Relaxed structures: P21/c Bi2O3(10-1) on R-3m Cs2O(0001)

1 cell of Bi2O3(10-1) on 4 of Cs2O(0001), with [101] along [10-10]; the film is strained by +3.1% and −4.0% in the plane and +1.0% along its normal. The learned potential PET-MAD placed the film on the substrate, for up to three pairs of terminations. DFT then relaxed up to 6 Å on each side of the interface, with the rest of the substrate held and the rest of the film rigid, and the same atoms of each slab alone.

The interface (28 Bi, 24 Cs and 54 O atoms), relaxed in r2SCAN+rVV10:
106
Lattice="0 7.1961 0 -8.3093 0 0 0 0 50.4" pbc="T T F"
Cs -8.304 0.002 6.543
Cs -4.149 0.002 6.543
Cs -6.226 3.6 6.543
Cs -2.072 3.6 6.543
O -4.156 2.414 8.094
O -0.001 2.414 8.094
O -6.233 6.012 8.094
O -2.079 6.012 8.094
Cs -6.225 1.201 9.561
Cs -2.07 1.201 9.561
Cs -8.302 4.799 9.561
Cs -4.147 4.799 9.561
Cs -4.155 2.399 12.876
Cs 0 2.399 12.876
Cs -6.232 5.997 12.876
Cs -2.077 5.997 12.876
O -6.232 1.199 14.393
O -2.077 1.199 14.393
O -4.155 4.797 14.393
O 0 4.797 14.393
Cs -4.155 0 15.909
Cs 0 0 15.909
Cs -6.232 3.598 15.909
Cs -2.077 3.598 15.909
Cs -2.023 1.227 19.124
Cs -6.235 1.293 19.182
Cs -4.157 4.741 19.23
Cs -8.296 4.755 19.214
O -4.128 7.191 20.508
O -8.272 0.038 20.6
O -2.045 3.544 20.72
O -6.255 3.646 20.794
Cs -6.26 6.082 22.141
Cs -2.008 6.085 22.132
Cs -4.059 2.257 22.171
Cs -0.001 2.417 22.316
O -3.549 7.015 24.765
Bi -4.193 4.835 24.939
Bi -5.158 0.753 25.632
O -4.281 2.738 25.776
O -5.912 5.632 25.873
O -3.175 4.961 26.763
O -1.436 1.902 26.995
Bi -1.962 6.854 27.046
O -3.971 0.6 27.43
Bi -7.727 2.4 27.452
O -8.266 4.605 27.62
Bi -3.368 2.889 27.724
Bi -6.431 5.514 28.072
O -7.555 0.276 28.31
O -5.517 3.322 28.563
O -2.086 6.659 29.217
O -8.18 2.59 29.533
Bi -1.142 4.348 29.791
Bi -4.1 7.028 30.126
O -7.675 5.427 30.246
O -3.508 2.002 30.297
Bi -8.239 0.409 30.369
Bi -5.283 3.097 30.741
O -4.073 4.891 31.023
O -6.265 0.801 31.231
O -1.267 4.092 31.992
O -3.455 7.193 32.199
Bi -2.252 1.791 32.482
O -4.021 2.892 32.926
Bi -7.587 4.531 32.857
O -8.197 6.738 33.011
Bi -3.405 5.053 33.088
Bi -6.397 0.572 33.454
O -7.541 2.426 33.763
O -5.412 5.487 33.949
O -2.119 1.651 34.71
O -8.302 4.711 34.899
Bi -1.132 6.566 35.2
O -7.641 0.398 35.648
Bi -4.125 2.093 35.566
O -3.511 4.251 35.733
Bi -8.26 2.603 35.803
Bi -5.283 5.352 36.174
O -4.073 7.145 36.456
O -6.265 3.055 36.664
O -1.267 6.347 37.425
O -3.455 2.252 37.632
Bi -2.252 4.046 37.915
Bi -7.596 6.72 38.295
O -8.163 1.706 38.415
O -4.019 5.144 38.369
Bi -3.437 0.121 38.528
Bi -6.396 2.788 38.875
O -7.662 4.563 39.135
O -5.444 0.497 39.441
O -2.018 3.776 40.091
O -8.292 6.861 40.345
Bi -1.11 1.629 40.581
Bi -4.168 4.238 40.949
O -7.593 2.551 41.043
Bi -8.118 4.754 41.219
O -3.544 6.535 41.25
Bi -5.557 0.283 41.649
O -6.093 5.244 41.667
O -4.396 2.218 41.952
O -1.674 1.485 42.783
O -3.206 4.379 42.871
Bi -2.444 6.412 43.083
O -4.09 0.178 43.849
Bi -3.35 2.319 43.759

The strained slab of P21/c Bi2O3(10-1) alone (28 Bi and 42 O atoms), relaxed in r2SCAN+rVV10:
70
Lattice="0 7.1961 0 -8.3093 0 0 0 0 33.6" pbc="T T F"
O -3.397 6.971 7.313
Bi -4.11 4.808 7.372
Bi -5.043 0.72 8.08
O -4.256 2.744 8.254
O -5.795 5.609 8.336
O -3.057 4.911 9.167
O -1.397 1.898 9.486
Bi -1.915 6.842 9.485
O -3.942 0.595 9.903
Bi -7.68 2.385 9.916
O -8.203 4.589 10.081
Bi -3.317 2.89 10.19
Bi -6.372 5.495 10.54
O -7.493 0.269 10.777
O -5.469 3.338 11.037
O -2.049 6.636 11.675
O -8.123 2.581 11.997
Bi -1.086 4.34 12.261
Bi -4.044 7.018 12.594
O -7.617 5.417 12.709
Bi -8.184 0.401 12.831
O -3.457 1.992 12.768
Bi -5.233 3.088 13.212
O -4.023 4.881 13.494
O -6.215 0.791 13.702
O -1.217 4.083 14.463
O -3.405 7.184 14.67
Bi -2.203 1.782 14.953
Bi -7.537 4.521 15.328
O -3.971 2.882 15.397
O -8.147 6.729 15.482
Bi -3.355 5.044 15.559
Bi -6.347 0.562 15.925
O -7.491 2.416 16.234
O -5.362 5.478 16.419
O -2.069 1.642 17.18
O -8.252 4.701 17.37
Bi -1.082 6.556 17.671
Bi -4.075 2.084 18.037
O -7.591 0.388 18.119
O -3.461 4.241 18.204
Bi -8.21 2.593 18.274
Bi -5.233 5.342 18.645
O -4.023 7.135 18.927
O -6.215 3.045 19.135
O -1.217 6.337 19.896
O -3.405 2.242 20.103
Bi -2.203 4.036 20.386
O -3.969 5.134 20.84
Bi -7.546 6.71 20.766
O -8.113 1.697 20.886
Bi -3.388 0.111 20.999
Bi -6.346 2.778 21.346
O -7.612 4.553 21.606
O -5.394 0.488 21.912
O -1.968 3.767 22.562
O -8.242 6.851 22.816
Bi -1.06 1.619 23.052
Bi -4.119 4.228 23.419
O -7.543 2.542 23.514
Bi -8.069 4.744 23.69
O -3.494 6.526 23.721
Bi -5.507 0.273 24.12
O -6.043 5.235 24.137
O -4.346 2.208 24.423
O -1.624 1.475 25.254
O -3.156 4.37 25.342
Bi -2.394 6.402 25.554
Bi -3.301 2.309 26.23
O -4.04 0.168 26.319
